Relaxed surfaces of YTe2Cu (P3m1)

Miller indices refer to the conventional cell with roughly a = 4.3 Å, c = 6.9 Å. A slab's termination, or an adsorbate's site, needn't be the most stable one. Unless it was free, the lattice is the bulk crystal's, which may come from another functional.

A (0001) slab (2 Cu, 4 Te and 2 Y atoms), relaxed in r2SCAN with the first 3 atoms held:
8
Lattice="4.3455 0 0 -2.1727 3.7633 0 0 0 26.4821" pbc="T T F"
Te 0 2.509 11.251
Cu 2.173 1.254 11.934
Te 2.173 1.254 14.548
Te 2.173 1.254 7.605
Y 0 0 9.204
Y 0 0 16.172
Cu 2.173 1.254 17.794
Te 0 2.509 18.351

A (11-20) slab (7 Cu, 14 Te and 7 Y atoms), relaxed in r2SCAN:
28
Lattice="6.8978 0 0 0 7.5266 0 0 0 28.3365" pbc="T T F"
Te 5.314 6.121 7.383
Te 1.764 1.318 7.538
Y 6.89 3.702 8
Cu 3.01 6.74 8.251
Y 6.87 7.459 9.643
Cu 2.479 2.448 9.727
Te 1.934 5.018 9.848
Te 5.112 2.425 9.892
Te 1.832 1.234 11.972
Cu 2.598 6.285 12.043
Te 5.199 6.264 11.959
Y 6.859 3.741 12.054
Cu 2.509 2.453 14.168
Te 5.135 2.471 14.168
Te 1.888 4.989 14.168
Y 6.871 7.504 14.168
Y 6.859 3.741 16.283
Cu 2.598 6.285 16.294
Te 1.832 1.234 16.365
Te 5.199 6.264 16.377
Te 5.112 2.425 18.445
Te 1.934 5.018 18.488
Cu 2.479 2.448 18.609
Y 6.87 7.459 18.693
Cu 3.01 6.74 20.085
Y 6.89 3.702 20.337
Te 1.764 1.318 20.798
Te 5.314 6.121 20.953

A (01-13) slab (7 Cu, 14 Te and 7 Y atoms), relaxed in r2SCAN with the first 9 atoms held:
28
Lattice="4.3455 0 0 -2.1727 13.2303 0 0 0 28.8375" pbc="T T F"
Y 0 6.423 12.545
Te 2.173 4.468 13.339
Te 0 11.698 13.536
Cu 2.173 13.124 13.608
Y 2.173 9.634 14.507
Te 0 7.679 15.301
Te 0 1.679 15.498
Cu 2.173 3.105 15.57
Y 0 12.845 16.47
Te 2.173 1.907 7.604
Cu 0 2.955 8.441
Y 2.173 13.046 8.824
Te 0 11.079 9.132
Te 0 5.325 9.384
Cu 2.173 6.253 10.329
Y 2.173 3.177 10.608
Te 0 1.263 11.41
Te 2.173 8.499 11.521
Cu 0 10.015 11.506
Te 2.173 10.874 17.24
Te 2.173 4.891 17.39
Cu 0 6.431 17.643
Y 0 2.738 18.548
Cu 2.173 8.814 18.695
Te 2.173 0.798 19.21
Te 0 8.051 19.687
Y 2.173 5.883 20.179
Te 0 4.103 21.236

A (01-12) slab (6 Cu, 12 Te and 6 Y atoms), relaxed in r2SCAN with the first 8 atoms held:
24
Lattice="4.3455 0 0 0 10.2093 0 0 0 28.9732" pbc="T T F"
Te 2.173 7.761 12.735
Cu 0 9.147 13.079
Y 0 5.549 13.292
Te 2.173 3.478 13.695
Te 0 0.326 15.278
Cu 2.173 1.712 15.622
Y 2.173 8.323 15.835
Te 0 6.252 16.238
Te 2.173 2.125 7.594
Te 2.173 8.072 8.335
Y 0 10.071 8.421
Cu 0 3.081 8.526
Te 0 5.044 10.165
Cu 2.173 6.514 10.401
Y 2.173 2.833 10.761
Te 0 0.753 11.234
Te 2.173 3.135 17.756
Cu 0 4.619 18.292
Y 0 0.887 18.417
Te 2.173 9.032 18.789
Cu 2.173 6.725 19.804
Te 0 5.78 20.631
Y 2.173 3.566 20.687
Te 0 1.6 21.352
